Relaxed structures: Ag2MnSnS4

In Ag2MnSnS4, one Sn atom in 4 was replaced by Ga, Ge or Pb. All runs used one cell of 32 atoms, in which the atoms and the lattice relaxed.

Ag2MnSnS4 (I-4), spin-polarized, relaxed in revPBE0:
{"group": "I-4", "cell": {"a": 5.904, "c": 11.284}, "sites": [["Ag", "2a", 0, 0, 0], ["Ag", "2c", 0, 0.5, 0.25], ["Mn", "2b", 0, 0, 0.5], ["S", "8g", 0.2249, 0.2547, 0.6258], ["Sn", "2d", 0, 0.5, 0.75]]}

Ga substituting for Sn in Ag2MnSnS4 (I-4), 1 in 4, spin-polarized, relaxed in r2SCAN:
{"group": "I-4", "cell": {"a": 8.137, "c": 22.306}, "sites": [["Ag", "4e", 0, 0, 0.2506], ["Ag", "4f", 0, 0.5, 0.0035], ["Ag", "8g", 0.24, 0.7493, 0.1211], ["Ga", "2a", 0, 0, 0], ["Mn", "8g", 0.2453, 0.2475, 0.1229], ["S", "8g", 0.0088, 0.7403, 0.8139], ["S", "8g", 0.0099, 0.2411, 0.5635], ["S", "8g", 0.0114, 0.7392, 0.3144], ["S", "8g", 0.0151, 0.2292, 0.0591], ["Sn", "2b", 0, 0, 0.5], ["Sn", "2c", 0, 0.5, 0.25], ["Sn", "2d", 0, 0.5, 0.75]]}

Ga substituting for Sn in Ag2MnSnS4 (I-4), 1 in 4, spin-polarized, relaxed in PBEsol:
32
Lattice="5.6357 -5.6366 0 5.6367 5.6376 0 -5.6362 -0.0005 11.0948" pbc="T T T"
Mn 2.86 -2.835 0.048
Mn 8.412 -2.801 0.048
Ag 5.582 -5.585 0.067
Ag 5.69 -0.051 0.067
S 1.45 -1.499 1.329
S 4.186 1.5 1.329
S 4.233 -4.046 1.44
S 7.039 -1.59 1.44
Ag 8.454 0.001 2.726
Ga 5.636 -2.818 2.773
Ag 2.818 0 2.822
Sn 5.636 2.819 2.774
S 4.408 -1.415 4.107
S 1.228 1.416 4.107
S 6.956 1.369 4.218
S 4.317 4.269 4.218
Ag 2.869 -2.764 5.482
Mn 0.017 0.042 5.499
Mn 5.619 -0.041 5.499
Ag 2.767 2.765 5.482
S 1.366 -1.304 6.861
S -1.368 1.322 6.87
S 4.27 1.305 6.861
S 1.369 4.316 6.87
Ag 0 -2.819 8.305
Sn -2.818 0 8.321
Sn 2.818 0 8.321
Ag 0 2.819 8.337
S 1.496 -4.187 9.772
S 4.122 -1.451 9.781
S -1.497 -1.45 9.772
S 1.514 1.452 9.781

Ga substituting for Sn in Ag2MnSnS4 (I-4), 1 in 4, spin-polarized, relaxed in r2SCAN+rVV10:
{"group": "I-4", "cell": {"a": 8.093, "c": 22.193}, "sites": [["Ag", "4e", 0, 0, 0.2505], ["Ag", "4f", 0, 0.5, 0.0034], ["Ag", "8g", 0.2394, 0.7488, 0.121], ["Ga", "2a", 0, 0, 0], ["Mn", "8g", 0.2457, 0.2474, 0.123], ["S", "8g", 0.0081, 0.7411, 0.8141], ["S", "8g", 0.0093, 0.2419, 0.5637], ["S", "8g", 0.0112, 0.7402, 0.3145], ["S", "8g", 0.0155, 0.2299, 0.0591], ["Sn", "2b", 0, 0, 0.5], ["Sn", "2c", 0, 0.5, 0.25], ["Sn", "2d", 0, 0.5, 0.75]]}

Ge substituting for Sn in Ag2MnSnS4 (I-4), 1 in 4, spin-polarized, relaxed in r2SCAN:
{"group": "I-4", "cell": {"a": 8.2, "c": 22.078}, "sites": [["Ag", "4e", 0, 0, 0.2506], ["Ag", "4f", 0, 0.5, 0.5041], ["Ag", "8g", 0.2428, 0.7486, 0.373], ["Ge", "2c", 0, 0.5, 0.25], ["Mn", "8g", 0.2439, 0.7463, 0.1269], ["S", "8g", 0.0088, 0.7578, 0.0623], ["S", "8g", 0.0095, 0.2605, 0.8134], ["S", "8g", 0.0113, 0.2757, 0.3079], ["S", "8g", 0.0126, 0.7643, 0.5657], ["Sn", "2a", 0, 0, 0], ["Sn", "2b", 0, 0, 0.5], ["Sn", "2d", 0, 0.5, 0.75]]}

Ge substituting for Sn in Ag2MnSnS4 (I-4), 1 in 4, spin-polarized, relaxed in PBEsol:
{"group": "I-4", "cell": {"a": 8.028, "c": 22.007}, "sites": [["Ag", "4e", 0, 0, 0.2494], ["Ag", "4f", 0, 0.5, 0.0038], ["Ag", "8g", 0.243, 0.7478, 0.8733], ["Ge", "2d", 0, 0.5, 0.75], ["Mn", "8g", 0.2449, 0.746, 0.627], ["S", "8g", 0.0104, 0.2555, 0.3148], ["S", "8g", 0.0108, 0.7525, 0.5635], ["S", "8g", 0.0119, 0.2702, 0.809], ["S", "8g", 0.013, 0.7591, 0.067], ["Sn", "2a", 0, 0, 0], ["Sn", "2b", 0, 0, 0.5], ["Sn", "2c", 0, 0.5, 0.25]]}

Ge substituting for Sn in Ag2MnSnS4 (I-4), 1 in 4, spin-polarized, relaxed in r2SCAN+rVV10:
{"group": "I-4", "cell": {"a": 8.158, "c": 21.946}, "sites": [["Ag", "4e", 0, 0, 0.2455], ["Ag", "4f", 0, 0.5, 0.5011], ["Ag", "8g", 0.2423, 0.7514, 0.623], ["Ge", "2b", 0, 0, 0.5], ["Mn", "8g", 0.2436, 0.7534, 0.3769], ["S", "8g", 0.0083, 0.7434, 0.3123], ["S", "8g", 0.0088, 0.2406, 0.0636], ["S", "8g", 0.0114, 0.2251, 0.558], ["S", "8g", 0.0124, 0.7363, 0.816], ["Sn", "2a", 0, 0, 0], ["Sn", "2c", 0, 0.5, 0.25], ["Sn", "2d", 0, 0.5, 0.75]]}

Ge substituting for Sn in Ag2MnSnS4 (I-4), 1 in 4, spin-polarized, relaxed in HSE06:
{"group": "I-4", "cell": {"a": 8.242, "c": 22.255}, "sites": [["Ag", "4e", 0, 0, 0.2464], ["Ag", "4f", 0, 0.5, 0.0002], ["Ag", "8g", 0.2438, 0.7516, 0.6232], ["Ge", "2b", 0, 0, 0.5], ["Mn", "8g", 0.2443, 0.7541, 0.3768], ["S", "8g", 0.0081, 0.7396, 0.3117], ["S", "8g", 0.009, 0.2371, 0.0627], ["S", "8g", 0.0096, 0.2227, 0.5574], ["S", "8g", 0.0113, 0.7337, 0.8148], ["Sn", "2a", 0, 0, 0], ["Sn", "2c", 0, 0.5, 0.25], ["Sn", "2d", 0, 0.5, 0.75]]}

Ge substituting for Sn in Ag2MnSnS4 (I-4), 1 in 4, spin-polarized, relaxed in revPBE0:
{"group": "I-4", "cell": {"a": 8.321, "c": 22.366}, "sites": [["Ag", "4e", 0, 0, 0.2494], ["Ag", "4f", 0, 0.5, 0.5035], ["Ag", "8g", 0.2439, 0.7485, 0.3732], ["Ge", "2c", 0, 0.5, 0.25], ["Mn", "8g", 0.2443, 0.7459, 0.1268], ["S", "8g", 0.0086, 0.7622, 0.0615], ["S", "8g", 0.0096, 0.2646, 0.8125], ["S", "8g", 0.01, 0.279, 0.3072], ["S", "8g", 0.012, 0.7679, 0.5645], ["Sn", "2a", 0, 0, 0], ["Sn", "2b", 0, 0, 0.5], ["Sn", "2d", 0, 0.5, 0.75]]}

Pb substituting for Sn in Ag2MnSnS4 (I-4), 1 in 4, spin-polarized, relaxed in r2SCAN:
{"group": "I-4", "cell": {"a": 8.244, "c": 22.376}, "sites": [["Ag", "4e", 0, 0, 0.2516], ["Ag", "4f", 0, 0.5, 0.0034], ["Ag", "8g", 0.2476, 0.2523, 0.6244], ["Mn", "8g", 0.2463, 0.7479, 0.624], ["Pb", "2c", 0, 0.5, 0.25], ["S", "8g", 0.01, 0.7582, 0.5613], ["S", "8g", 0.011, 0.2512, 0.317], ["S", "8g", 0.0112, 0.2606, 0.8127], ["S", "8g", 0.0112, 0.7633, 0.0639], ["Sn", "2a", 0, 0, 0], ["Sn", "2b", 0, 0, 0.5], ["Sn", "2d", 0, 0.5, 0.75]]}

Pb substituting for Sn in Ag2MnSnS4 (I-4), 1 in 4, spin-polarized, relaxed in PBEsol:
{"group": "I-4", "cell": {"a": 8.076, "c": 22.244}, "sites": [["Ag", "4e", 0, 0, 0.2542], ["Ag", "4f", 0, 0.5, 0.5017], ["Ag", "8g", 0.2484, 0.2484, 0.8751], ["Mn", "8g", 0.2435, 0.7525, 0.8735], ["Pb", "2b", 0, 0, 0.5], ["S", "8g", 0.0097, 0.7486, 0.8121], ["S", "8g", 0.0127, 0.2451, 0.064], ["S", "8g", 0.0131, 0.7411, 0.3158], ["S", "8g", 0.0152, 0.2561, 0.5694], ["Sn", "2a", 0, 0, 0], ["Sn", "2c", 0, 0.5, 0.25], ["Sn", "2d", 0, 0.5, 0.75]]}

Pb substituting for Sn in Ag2MnSnS4 (I-4), 1 in 4, spin-polarized, relaxed in r2SCAN+rVV10:
{"group": "I-4", "cell": {"a": 8.202, "c": 22.234}, "sites": [["Ag", "4e", 0, 0, 0.2537], ["Ag", "4f", 0, 0.5, 0.5012], ["Ag", "8g", 0.2473, 0.2475, 0.8744], ["Mn", "8g", 0.2461, 0.7521, 0.874], ["Pb", "2b", 0, 0, 0.5], ["S", "8g", 0.0097, 0.7431, 0.8113], ["S", "8g", 0.0107, 0.2497, 0.5671], ["S", "8g", 0.0109, 0.7374, 0.3142], ["S", "8g", 0.0111, 0.2403, 0.0629], ["Sn", "2a", 0, 0, 0], ["Sn", "2c", 0, 0.5, 0.25], ["Sn", "2d", 0, 0.5, 0.75]]}

Pb substituting for Sn in Ag2MnSnS4 (I-4), 1 in 4, spin-polarized, relaxed in HSE06:
{"group": "I-4", "cell": {"a": 8.285, "c": 22.539}, "sites": [["Ag", "4e", 0, 0, 0.2488], ["Ag", "4f", 0, 0.5, 0.5019], ["Ag", "8g", 0.2476, 0.7485, 0.3758], ["Mn", "8g", 0.2477, 0.748, 0.1243], ["Pb", "2d", 0, 0.5, 0.75], ["S", "8g", 0.0092, 0.2555, 0.8153], ["S", "8g", 0.0094, 0.7616, 0.0612], ["S", "8g", 0.0099, 0.263, 0.3121], ["S", "8g", 0.0102, 0.7647, 0.5627], ["Sn", "2a", 0, 0, 0], ["Sn", "2b", 0, 0, 0.5], ["Sn", "2c", 0, 0.5, 0.25]]}

Pb substituting for Sn in Ag2MnSnS4 (I-4), 1 in 4, spin-polarized, relaxed in revPBE0:
{"group": "I-4", "cell": {"a": 8.362, "c": 22.663}, "sites": [["Ag", "4e", 0, 0, 0.2514], ["Ag", "4f", 0, 0.5, 0.0018], ["Ag", "8g", 0.2476, 0.7486, 0.8758], ["Mn", "8g", 0.2476, 0.748, 0.6243], ["Pb", "2c", 0, 0.5, 0.25], ["S", "8g", 0.0098, 0.2573, 0.3151], ["S", "8g", 0.0098, 0.7634, 0.561], ["S", "8g", 0.0105, 0.2647, 0.8119], ["S", "8g", 0.0108, 0.7663, 0.0625], ["Sn", "2a", 0, 0, 0], ["Sn", "2b", 0, 0, 0.5], ["Sn", "2d", 0, 0.5, 0.75]]}
